Relaxed structures from a DFT study of perovskite CaTiO3 with 1 Y for Ti and 1 Ta for Ti in 8 formula units; lowest arrangement found, stress-free

They can include metastable forms, forms that only their symmetry keeps from distorting, and reference structures, such as a clean host or a free molecule. Many lattices were held, and may come from another functional. Learned potentials proposed many of the starting structures, and made any amorphous part.

A crystal, started in the perovskite structure (8 Ca, 24 O, 1 Ta, 6 Ti and 1 Y atoms), loosely relaxed in PBEsol with the lattice free:
40
Lattice="7.7274 0.1016 -0.0243 0.1014 7.7688 -0.022 -0.0244 -0.0221 7.7028" pbc="T T T"
O 6.238 5.485 -0.006
O 1.57 6.134 0.114
O 2.33 3.873 1.507
O 4.068 6.155 1.496
O 0.049 2.191 1.573
O 6.251 7.802 1.587
Ti 5.893 2.009 1.812
Ti 5.902 5.884 1.788
Ti 2.015 1.823 1.865
Ti 1.995 5.685 1.878
O 5.604 3.888 2.125
O 3.911 1.668 2.157
O 1.688 0.064 2.306
O 0.145 5.476 2.308
Ca 3.872 3.676 3.641
O 2.658 5.588 3.65
Ca 3.872 7.592 3.608
Ca 7.496 3.802 3.739
Ca 7.629 7.63 3.672
O 6.175 1.759 3.784
O 1.786 2.452 3.81
O 5.693 6.178 3.792
O 1.447 0.082 5.29
O 3.891 1.466 5.407
O 5.433 3.794 5.428
O 7.689 5.307 5.42
Ta 1.989 1.897 5.692
Ti 5.839 2.022 5.677
Y 2.042 5.785 5.712
Ti 5.932 5.943 5.681
O 7.734 2.347 6.035
O 6.309 7.76 5.98
O 4.135 6.124 6.199
O 2.39 3.698 6.276
O 5.467 2.109 7.643
Ca 4.145 0.12 7.666
Ca 0.088 0.152 7.7
O 2.143 1.388 7.674
Ca 0.287 3.963 7.672
Ca 4.188 4.122 7.66

A crystal, started in the perovskite structure (8 Ca, 24 O, 1 Ta, 6 Ti and 1 Y atoms), relaxed in PBEsol with the lattice free:
40
Lattice="7.7062 -0.0107 0.1018 -0.0107 7.773 -0.0228 0.1018 -0.0228 7.7122" pbc="T T T"
O 1.518 5.456 0.136
O 6.141 6.055 0.079
Ca 0.051 7.706 0.243
Ca 4.089 7.738 0.172
O 2.109 0.121 1.42
O 3.863 2.257 1.628
O 3.874 5.558 1.621
Ti 1.997 1.894 1.845
O 6.085 3.863 1.769
Ti 5.848 1.901 1.906
Ti 5.767 5.795 1.904
Ti 1.869 5.725 1.963
O 5.492 0.003 2.145
O 7.714 1.687 2.264
O 1.761 3.925 2.427
O 7.68 6.116 2.368
Ca 3.862 3.823 3.536
Ca 7.45 3.861 3.726
O 2.286 6.442 3.669
O 2.253 1.575 3.813
Ca 0.242 0.053 3.856
O 5.506 2.169 3.889
O 5.43 5.505 3.886
Ca 4.121 0.032 3.991
O 6.124 7.711 5.401
O 7.761 2.337 5.51
O 2.623 3.755 5.467
O 7.612 5.268 5.522
Y 1.988 5.828 5.722
Ti 5.846 5.894 5.711
Ta 1.988 1.946 5.759
Ti 5.804 1.979 5.804
O 1.39 0.126 6.072
O 3.914 1.419 6.081
O 5.538 3.737 6.197
O 4.068 6.131 6.272
Ca 7.549 3.914 7.552
Ca 3.761 3.962 7.631
O 6.181 1.574 7.745
O 1.741 2.425 7.692

A crystal, started in the perovskite structure (8 Ca, 24 O, 1 Ta, 6 Ti and 1 Y atoms), relaxed in r2SCAN+rVV10 with the lattice free:
40
Lattice="7.7201 -0.0096 0.094 -0.0096 7.7792 -0.0204 0.094 -0.0204 7.7203" pbc="T T T"
O 1.516 5.46 0.138
O 6.148 6.056 0.073
Ca 0.045 7.717 0.234
Ca 4.088 7.747 0.171
O 2.102 0.119 1.425
O 3.869 2.243 1.626
O 3.877 5.573 1.614
O 6.078 3.866 1.767
Ti 1.993 1.895 1.851
Ti 5.851 1.912 1.905
Ti 5.783 5.813 1.909
Ti 1.885 5.732 1.958
O 5.512 0.003 2.141
O 7.725 1.698 2.259
O 1.77 3.926 2.42
O 7.689 6.106 2.362
Ca 3.871 3.831 3.545
Ca 7.47 3.865 3.721
O 2.285 6.433 3.669
O 2.254 1.575 3.817
Ca 0.227 0.047 3.858
O 5.516 2.167 3.889
O 5.432 5.528 3.884
Ca 4.122 0.024 3.992
O 6.136 7.725 5.419
O 7.775 2.343 5.51
O 2.618 3.755 5.472
O 7.618 5.288 5.512
Y 1.985 5.831 5.73
Ti 5.852 5.9 5.722
Ta 1.983 1.95 5.764
Ti 5.807 1.981 5.806
O 1.398 0.131 6.076
O 3.917 1.433 6.087
O 5.543 3.746 6.185
O 4.071 6.148 6.262
Ca 7.558 3.914 7.563
Ca 3.773 3.959 7.641
O 6.187 1.592 7.748
O 1.738 2.421 7.698

A crystal, started in the perovskite structure (8 Ca, 24 O, 1 Ta, 6 Ti and 1 Y atoms), relaxed in LDA with the lattice free:
40
Lattice="7.6364 -0.0114 0.1086 -0.0115 7.6751 -0.0192 0.1086 -0.0192 7.6359" pbc="T T T"
O 1.478 5.375 0.137
O 6.085 5.982 0.076
Ca 4.06 7.643 0.192
Ca 0.05 7.611 0.261
O 2.092 0.102 1.4
O 3.837 2.227 1.598
O 3.829 5.486 1.603
Ti 1.969 1.878 1.838
O 6.034 3.815 1.755
Ti 5.781 1.889 1.907
Ti 1.881 5.672 1.937
Ti 5.732 5.734 1.911
O 5.44 -0.001 2.131
O 7.652 1.659 2.256
O 1.752 3.867 2.408
O 7.605 6.042 2.359
Ca 3.828 3.776 3.494
O 2.266 6.377 3.638
Ca 7.389 3.813 3.683
Ca 0.247 0.052 3.828
O 2.252 1.545 3.772
O 5.452 2.144 3.847
O 5.371 5.439 3.85
Ca 4.103 0.023 3.977
O 7.693 2.32 5.448
O 2.627 3.713 5.409
O 6.071 7.624 5.352
O 7.547 5.194 5.458
Ta 1.982 1.921 5.708
Y 1.97 5.757 5.671
Ti 5.796 5.803 5.683
Ti 5.772 1.942 5.764
O 1.35 0.125 6.015
O 3.886 1.394 6.036
O 5.491 3.708 6.142
O 4.029 6.07 6.225
Ca 7.479 3.861 7.483
O 1.725 2.406 7.62
Ca 3.729 3.915 7.555
O 6.147 1.557 7.667
